Relaxed structures from a DFT study of MoOCl4 adsorbed on Si-terminated tetragonal MoSi2(112) precovered with 16.9 Si per nm²

They can include metastable forms and reference structures, such as a clean host or a free molecule. Learned potentials proposed many of the starting structures, and made any amorphous part.

A slab (Cl4Mo25OSi81, net moment 1.1 μB), relaxed in rev-vdW-DF2 with the first 48 atoms held:
111
Lattice="12.8556 0 0 -3.222 9.6417 0 0 0 30" pbc="T T F"
Si 3.178 3.18 6
Si 9.606 3.18 6
Si -0.039 6.394 6
Si 6.389 6.394 6
Si 3.172 9.608 6
Si 9.6 9.608 6
Si 5.609 2.397 6.673
Si 12.036 2.397 6.673
Si 2.392 5.611 6.673
Si 8.82 5.611 6.673
Si -0.825 8.825 6.673
Si 5.603 8.825 6.673
Mo 1.581 1.583 7.321
Mo 8.009 1.583 7.321
Mo 4.793 4.797 7.321
Mo 11.22 4.797 7.321
Mo 1.576 8.011 7.321
Mo 8.004 8.011 7.321
Si 3.982 0.769 7.968
Si 10.41 0.769 7.968
Si 0.765 3.983 7.968
Si 7.193 3.983 7.968
Si 3.977 7.197 7.968
Si 10.404 7.197 7.968
Si 3.196 3.199 8.641
Si 9.624 3.199 8.641
Si -0.02 6.413 8.641
Si 6.407 6.413 8.641
Si 3.191 9.627 8.641
Si 9.619 9.627 8.641
Mo 5.597 2.385 9.289
Mo 12.024 2.385 9.289
Mo 2.38 5.599 9.289
Mo 8.808 5.599 9.289
Mo -0.836 8.813 9.289
Mo 5.591 8.813 9.289
Si 1.57 1.571 9.937
Si 7.997 1.571 9.937
Si 4.781 4.785 9.937
Si 11.209 4.785 9.937
Si 1.564 7.999 9.937
Si 7.992 7.999 9.937
Si 4 0.787 10.609
Si 10.428 0.787 10.609
Si 0.784 4.001 10.609
Si 7.212 4.001 10.609
Si 3.995 7.215 10.609
Si 10.423 7.215 10.609
Mo 3.188 3.193 11.312
Mo 9.606 3.178 11.279
Mo -0.003 6.383 11.303
Mo 6.41 6.422 11.316
Mo 3.165 9.622 11.275
Mo 9.622 9.636 11.274
Si 5.576 2.403 11.908
Si 12.012 2.412 11.893
Si 2.379 5.606 11.902
Si -0.8 8.783 11.896
Si 5.591 8.821 11.919
Si 8.841 5.571 11.989
Si 1.607 1.598 12.504
Si 1.633 7.977 12.536
Si 8.013 8.073 12.471
Si 7.99 1.591 12.603
Si 4.798 4.83 12.643
Si 11.16 4.787 12.725
Mo 10.394 0.837 13.213
Mo 7.121 3.966 13.213
Mo -2.346 7.264 13.19
Mo 4.012 7.261 13.214
Mo 4.054 0.72 13.281
Mo 0.805 3.936 13.294
Si 6.79 6.373 13.825
Si 3.176 9.533 13.786
Si 9.452 9.551 13.817
Si 3.214 3.144 13.878
Si 9.451 3.174 13.852
Si 0.047 6.421 13.872
Si 2.796 5.381 14.48
Si -1.173 9.275 14.463
Si 6.052 2.079 14.644
Si 11.622 2.961 14.577
Si 5.466 9.307 14.645
Si 8.755 7.33 15.017
Si 1.143 2.032 15.145
Si 1.071 8.406 15.155
Si 6.025 4.576 15.504
Si 11.074 0.054 15.613
Si 5.387 6.878 15.632
Si -1.656 6.489 15.664
Si 3.456 1.582 15.797
Si 0.384 4.878 15.834
Si 8.249 3.896 15.859
Si 3.166 7.595 16
Si 4.077 3.729 16.71
Si -0.875 8.542 16.671
Si 7.155 2.083 16.929
Si 11.633 3.487 16.933
Si 2.431 5.494 16.909
Si 4.521 9.452 16.865
Si -0.307 1.299 16.964
Si 9.84 5.146 17.07
Si 6.598 8.292 17.085
Si 8.87 7.353 17.451
O 4.508 3.246 18.266
Si -2.533 9.157 18.317
Cl 6.641 5.124 18.835
Cl 8.535 2.314 19.05
Mo 6.09 2.798 19.134
Cl 5.467 0.524 19.203
Cl 6.483 2.908 21.392

A slab (Cl4Mo25OSi81, net moment 1.5 μB), relaxed in rev-vdW-DF2 with the first 48 atoms held:
111
Lattice="12.8556 0 0 -3.222 9.6417 0 0 0 30" pbc="T T F"
Si 3.178 3.18 6
Si 9.606 3.18 6
Si -0.039 6.394 6
Si 6.389 6.394 6
Si 3.172 9.608 6
Si 9.6 9.608 6
Si 5.609 2.397 6.673
Si 12.036 2.397 6.673
Si 2.392 5.611 6.673
Si 8.82 5.611 6.673
Si -0.825 8.825 6.673
Si 5.603 8.825 6.673
Mo 1.581 1.583 7.321
Mo 8.009 1.583 7.321
Mo 4.793 4.797 7.321
Mo 11.22 4.797 7.321
Mo 1.576 8.011 7.321
Mo 8.004 8.011 7.321
Si 3.982 0.769 7.968
Si 10.41 0.769 7.968
Si 0.765 3.983 7.968
Si 7.193 3.983 7.968
Si 3.977 7.197 7.968
Si 10.404 7.197 7.968
Si 3.196 3.199 8.641
Si 9.624 3.199 8.641
Si -0.02 6.413 8.641
Si 6.407 6.413 8.641
Si 3.191 9.627 8.641
Si 9.619 9.627 8.641
Mo 5.597 2.385 9.289
Mo 12.024 2.385 9.289
Mo 2.38 5.599 9.289
Mo 8.808 5.599 9.289
Mo -0.836 8.813 9.289
Mo 5.591 8.813 9.289
Si 1.57 1.571 9.937
Si 7.997 1.571 9.937
Si 4.781 4.785 9.937
Si 11.209 4.785 9.937
Si 1.564 7.999 9.937
Si 7.992 7.999 9.937
Si 4 0.787 10.609
Si 10.428 0.787 10.609
Si 0.784 4.001 10.609
Si 7.212 4.001 10.609
Si 3.995 7.215 10.609
Si 10.423 7.215 10.609
Mo 3.183 3.198 11.285
Mo 9.606 3.181 11.277
Mo -0.018 6.37 11.27
Mo 6.409 6.428 11.317
Mo 3.163 9.617 11.277
Mo 9.626 9.637 11.283
Si 5.58 2.419 11.872
Si 12.021 2.411 11.898
Si 2.368 5.611 11.935
Si -0.787 8.779 11.88
Si 5.587 8.814 11.914
Si 8.845 5.582 11.98
Si 1.619 1.592 12.518
Si 8.015 8.074 12.481
Si 7.998 1.584 12.581
Si 4.791 4.832 12.619
Si 11.18 4.798 12.728
Si 1.568 7.958 12.661
Mo 10.393 0.845 13.193
Mo 7.135 3.998 13.189
Mo -2.347 7.261 13.188
Mo 4.038 0.776 13.262
Mo 0.829 3.91 13.32
Mo 4.005 7.291 13.298
Si 3.255 3.143 13.809
Si 9.469 3.175 13.84
Si 6.714 6.436 13.846
Si 3.098 9.508 13.796
Si 9.482 9.575 13.836
Si 0.084 6.427 13.855
Si -1.084 9.121 14.436
Si 6.173 2.074 14.504
Si 11.624 2.973 14.57
Si 2.978 5.318 14.55
Si 5.451 9.355 14.624
Si 8.728 7.33 14.985
Si 1.142 1.957 15.164
Si 6.066 4.598 15.447
Si 11.051 0.015 15.592
Si -1.678 6.428 15.608
Si 5.225 6.785 15.683
Si 8.275 3.879 15.831
Si 0.35 4.913 15.799
Si 0.973 9.235 15.753
Si 3.451 1.838 15.916
Si 3.007 7.865 15.869
Si -1.051 8.433 16.725
Si 7.085 2.007 16.753
Si 2.281 5.809 16.823
Si 11.652 3.476 16.926
Si 4.552 9.423 16.868
Si -0.352 1.266 16.973
Si 5.092 3.132 17.045
Si 6.56 8.201 17.046
Si 9.839 5.11 17.073
Si 8.827 7.314 17.417
O 4.692 4 18.38
Si -2.645 9.131 18.361
Cl 1.962 2.929 18.567
Cl 1.16 6.522 18.827
Mo 3.192 4.966 19.024
Cl 4.576 6.866 19.274
Cl 2.528 4.913 21.214

A slab (Cl4Mo25OSi81, net moment 1.7 μB), relaxed in rev-vdW-DF2 with the first 48 atoms held:
111
Lattice="12.8556 0 0 -3.222 9.6417 0 0 0 30" pbc="T T F"
Si 3.178 3.18 6
Si 9.606 3.18 6
Si -0.039 6.394 6
Si 6.389 6.394 6
Si 3.172 9.608 6
Si 9.6 9.608 6
Si 5.609 2.397 6.673
Si 12.036 2.397 6.673
Si 2.392 5.611 6.673
Si 8.82 5.611 6.673
Si -0.825 8.825 6.673
Si 5.603 8.825 6.673
Mo 1.581 1.583 7.321
Mo 8.009 1.583 7.321
Mo 4.793 4.797 7.321
Mo 11.22 4.797 7.321
Mo 1.576 8.011 7.321
Mo 8.004 8.011 7.321
Si 3.982 0.769 7.968
Si 10.41 0.769 7.968
Si 0.765 3.983 7.968
Si 7.193 3.983 7.968
Si 3.977 7.197 7.968
Si 10.404 7.197 7.968
Si 3.196 3.199 8.641
Si 9.624 3.199 8.641
Si -0.02 6.413 8.641
Si 6.407 6.413 8.641
Si 3.191 9.627 8.641
Si 9.619 9.627 8.641
Mo 5.597 2.385 9.289
Mo 12.024 2.385 9.289
Mo 2.38 5.599 9.289
Mo 8.808 5.599 9.289
Mo -0.836 8.813 9.289
Mo 5.591 8.813 9.289
Si 1.57 1.571 9.937
Si 7.997 1.571 9.937
Si 4.781 4.785 9.937
Si 11.209 4.785 9.937
Si 1.564 7.999 9.937
Si 7.992 7.999 9.937
Si 4 0.787 10.609
Si 10.428 0.787 10.609
Si 0.784 4.001 10.609
Si 7.212 4.001 10.609
Si 3.995 7.215 10.609
Si 10.423 7.215 10.609
Mo 3.175 3.193 11.289
Mo 9.606 3.178 11.281
Mo -0.018 6.382 11.286
Mo 6.418 6.425 11.337
Mo 3.165 9.633 11.258
Mo 9.632 9.635 11.309
Si 5.575 2.422 11.888
Si 12.021 2.399 11.907
Si 2.365 5.591 11.909
Si -0.824 8.799 11.922
Si 5.605 8.811 11.921
Si 8.834 5.584 12.008
Si 1.609 7.997 12.387
Si 1.629 1.586 12.525
Si 8.03 8.092 12.508
Si 8.006 1.597 12.589
Si 4.776 4.843 12.636
Si 11.15 4.769 12.711
Mo 10.406 0.828 13.226
Mo 7.111 3.977 13.225
Mo -2.325 7.256 13.231
Mo 3.93 7.303 13.183
Mo 4.053 0.714 13.26
Mo 0.8 3.94 13.308
Si 6.429 0 13.744
Si 3.197 3.172 13.848
Si 9.412 3.142 13.89
Si 0.025 6.347 13.869
Si 6.793 6.405 13.889
Si 9.626 9.608 13.903
Si 2.932 5.414 14.502
Si 5.938 2.146 14.635
Si 11.595 2.987 14.575
Si 5.384 9.294 14.631
Si -0.774 8.954 14.671
Si 1.615 8.029 14.807
Si 8.733 7.384 15.04
Si 1.07 1.971 15.122
Si 5.963 4.633 15.463
Si 5.098 6.865 15.521
Si -1.828 6.258 15.595
Si 7.786 9.622 15.587
Si 3.384 1.618 15.684
Si 8.088 3.695 15.896
Si 0.41 4.876 15.891
Si 2.575 5.434 16.843
Si 12.377 1.352 16.928
Si 6.678 2.068 16.935
Si 4.498 3.375 16.929
Si 11.564 3.551 16.932
Si -0.918 8.018 16.859
Si 4.387 9.519 16.867
Si 2.643 7.89 16.982
Si 6.394 8.234 16.992
Si 9.652 5.005 17.053
Si 8.595 7.157 17.48
Si -2.744 9.047 17.858
O 1.666 8.431 18.211
Cl 1.664 5.689 19.283
Mo 0.268 7.624 19.267
Cl -1.519 6.125 19.515
Cl -1.616 9.449 19.709
Cl 0.768 8.106 21.463

A slab (Cl4Mo25OSi81, net moment 2 μB), relaxed in rev-vdW-DF2 with the first 48 atoms held:
111
Lattice="12.8556 0 0 -3.222 9.6417 0 0 0 30" pbc="T T F"
Si 3.178 3.18 6
Si 9.606 3.18 6
Si -0.039 6.394 6
Si 6.389 6.394 6
Si 3.172 9.608 6
Si 9.6 9.608 6
Si 5.609 2.397 6.673
Si 12.036 2.397 6.673
Si 2.392 5.611 6.673
Si 8.82 5.611 6.673
Si -0.825 8.825 6.673
Si 5.603 8.825 6.673
Mo 1.581 1.583 7.321
Mo 8.009 1.583 7.321
Mo 4.793 4.797 7.321
Mo 11.22 4.797 7.321
Mo 1.576 8.011 7.321
Mo 8.004 8.011 7.321
Si 3.982 0.769 7.968
Si 10.41 0.769 7.968
Si 0.765 3.983 7.968
Si 7.193 3.983 7.968
Si 3.977 7.197 7.968
Si 10.404 7.197 7.968
Si 3.196 3.199 8.641
Si 9.624 3.199 8.641
Si -0.02 6.413 8.641
Si 6.407 6.413 8.641
Si 3.191 9.627 8.641
Si 9.619 9.627 8.641
Mo 5.597 2.385 9.289
Mo 12.024 2.385 9.289
Mo 2.38 5.599 9.289
Mo 8.808 5.599 9.289
Mo -0.836 8.813 9.289
Mo 5.591 8.813 9.289
Si 1.57 1.571 9.937
Si 7.997 1.571 9.937
Si 4.781 4.785 9.937
Si 11.209 4.785 9.937
Si 1.564 7.999 9.937
Si 7.992 7.999 9.937
Si 4 0.787 10.609
Si 10.428 0.787 10.609
Si 0.784 4.001 10.609
Si 7.212 4.001 10.609
Si 3.995 7.215 10.609
Si 10.423 7.215 10.609
Mo 3.175 3.192 11.289
Mo 9.601 3.186 11.292
Mo -0.023 6.383 11.287
Mo 6.418 6.426 11.314
Mo 3.17 9.628 11.264
Mo 9.631 9.632 11.314
Si 5.579 2.423 11.885
Si 12.017 2.404 11.905
Si 2.373 5.59 11.913
Si -0.824 8.794 11.912
Si 5.598 8.813 11.938
Si 8.823 5.589 12.008
Si 1.622 7.981 12.389
Si 1.629 1.59 12.516
Si 8.019 8.095 12.507
Si 8.007 1.605 12.583
Si 4.77 4.831 12.612
Si 11.145 4.777 12.725
Mo 4.061 0.712 13.247
Mo 10.404 0.833 13.234
Mo 7.094 3.987 13.235
Mo 3.948 7.254 13.178
Mo 0.791 3.946 13.312
Mo -2.336 7.263 13.277
Si 3.229 9.638 13.744
Si 0.04 6.364 13.838
Si 6.679 6.418 13.827
Si 3.194 3.144 13.854
Si 9.412 3.157 13.894
Si 9.613 9.619 13.892
Si 11.604 2.962 14.569
Si 2.869 5.353 14.57
Si -0.8 9.028 14.613
Si 5.932 2.164 14.659
Si 5.374 9.408 14.699
Si 1.548 8.083 14.779
Si 8.66 7.359 15.022
Si 1.087 1.957 15.127
Si 5.953 4.661 15.496
Si -1.753 6.257 15.634
Si 5.104 6.936 15.588
Si 7.803 9.634 15.6
Si 3.421 1.593 15.701
Si 8.099 3.72 15.895
Si 0.392 4.87 15.882
Si 3.007 7.578 16.602
Si -1.016 8.185 16.79
Si 11.57 3.523 16.929
Si 4.333 9.545 16.942
Si 12.398 1.344 16.951
Si 6.711 2.089 16.952
Si 4.562 3.317 16.964
Si 2.504 5.252 16.959
Si 6.38 8.336 17.026
Si 9.681 5.005 17.066
Si 8.479 7.09 17.43
O 0.218 8.154 17.942
Si -2.924 8.957 17.888
Cl 2.759 8.537 19.672
Mo 0.45 8.717 19.733
Cl -2.175 8.855 19.938
Cl 3.668 1.322 20.058
Cl 0.238 7.214 21.419

A slab (Cl4Mo25OSi81), relaxed in rev-vdW-DF2 with the first 48 atoms held:
111
Lattice="12.8556 0 0 -3.222 9.6417 0 0 0 30" pbc="T T F"
Si 3.178 3.18 6
Si 9.606 3.18 6
Si -0.039 6.394 6
Si 6.389 6.394 6
Si 3.172 9.608 6
Si 9.6 9.608 6
Si 5.609 2.397 6.673
Si 12.036 2.397 6.673
Si 2.392 5.611 6.673
Si 8.82 5.611 6.673
Si -0.825 8.825 6.673
Si 5.603 8.825 6.673
Mo 1.581 1.583 7.321
Mo 8.009 1.583 7.321
Mo 4.793 4.797 7.321
Mo 11.22 4.797 7.321
Mo 1.576 8.011 7.321
Mo 8.004 8.011 7.321
Si 3.982 0.769 7.968
Si 10.41 0.769 7.968
Si 0.765 3.983 7.968
Si 7.193 3.983 7.968
Si 3.977 7.197 7.968
Si 10.404 7.197 7.968
Si 3.196 3.199 8.641
Si 9.624 3.199 8.641
Si -0.02 6.413 8.641
Si 6.407 6.413 8.641
Si 3.191 9.627 8.641
Si 9.619 9.627 8.641
Mo 5.597 2.385 9.289
Mo 12.024 2.385 9.289
Mo 2.38 5.599 9.289
Mo 8.808 5.599 9.289
Mo -0.836 8.813 9.289
Mo 5.591 8.813 9.289
Si 1.57 1.571 9.937
Si 7.997 1.571 9.937
Si 4.781 4.785 9.937
Si 11.209 4.785 9.937
Si 1.564 7.999 9.937
Si 7.992 7.999 9.937
Si 4 0.787 10.609
Si 10.428 0.787 10.609
Si 0.784 4.001 10.609
Si 7.212 4.001 10.609
Si 3.995 7.215 10.609
Si 10.423 7.215 10.609
Mo 3.183 3.185 11.287
Mo 9.604 3.173 11.284
Mo -0.011 6.389 11.298
Mo 6.408 6.421 11.279
Mo 3.166 9.628 11.271
Mo 9.617 9.637 11.272
Si 5.576 2.412 11.89
Si 12.023 2.41 11.902
Si 2.37 5.608 11.926
Si -0.812 8.787 11.918
Si 5.603 8.821 11.932
Si 8.83 5.585 12.005
Si 1.629 7.976 12.497
Si 8.041 8.067 12.509
Si 1.591 1.593 12.569
Si 7.999 1.598 12.606
Si 4.781 4.832 12.604
Si 11.154 4.786 12.719
Mo 10.422 0.838 13.245
Mo 7.108 3.992 13.213
Mo -2.365 7.257 13.172
Mo 3.999 7.253 13.173
Mo 4.055 0.734 13.297
Mo 0.809 3.963 13.275
Si 3.213 3.16 13.835
Si 6.674 6.417 13.774
Si 3.21 9.58 13.772
Si 9.534 9.6 13.82
Si 9.444 3.183 13.864
Si -0.013 6.373 13.923
Si 5.95 2.168 14.62
Si 11.631 2.965 14.553
Si 2.932 5.385 14.551
Si -1.139 9.32 14.551
Si 5.419 9.381 14.673
Si 8.695 7.352 15.018
Si 1.223 8.28 14.963
Si 1.215 2.569 15.423
Si 6.024 4.718 15.488
Si 5.349 7.066 15.645
Si 7.879 9.628 15.642
Si -1.856 6.609 15.669
Si 3.44 1.635 15.761
Si 8.165 3.786 15.847
Si 0.52 4.897 15.981
Si 3.12 7.603 16.283
Si -0.699 8.462 16.712
Si -0.359 1.454 16.863
Si 6.798 2.113 16.883
Si 4.667 3.357 16.94
Si 11.577 3.615 16.93
Si 4.439 9.548 16.898
Si 9.699 5.136 16.988
Si 2.645 5.33 16.953
Si 6.574 8.571 17.332
Si 8.422 6.966 17.842
Si -2.422 9.39 17.997
Cl 10.505 0.004 19.284
Cl 7.726 6.306 19.927
O -2.083 6.959 19.919
Mo 9.502 8.048 19.937
Cl 1.363 0.439 20.042
Cl 8.806 8.609 22.082
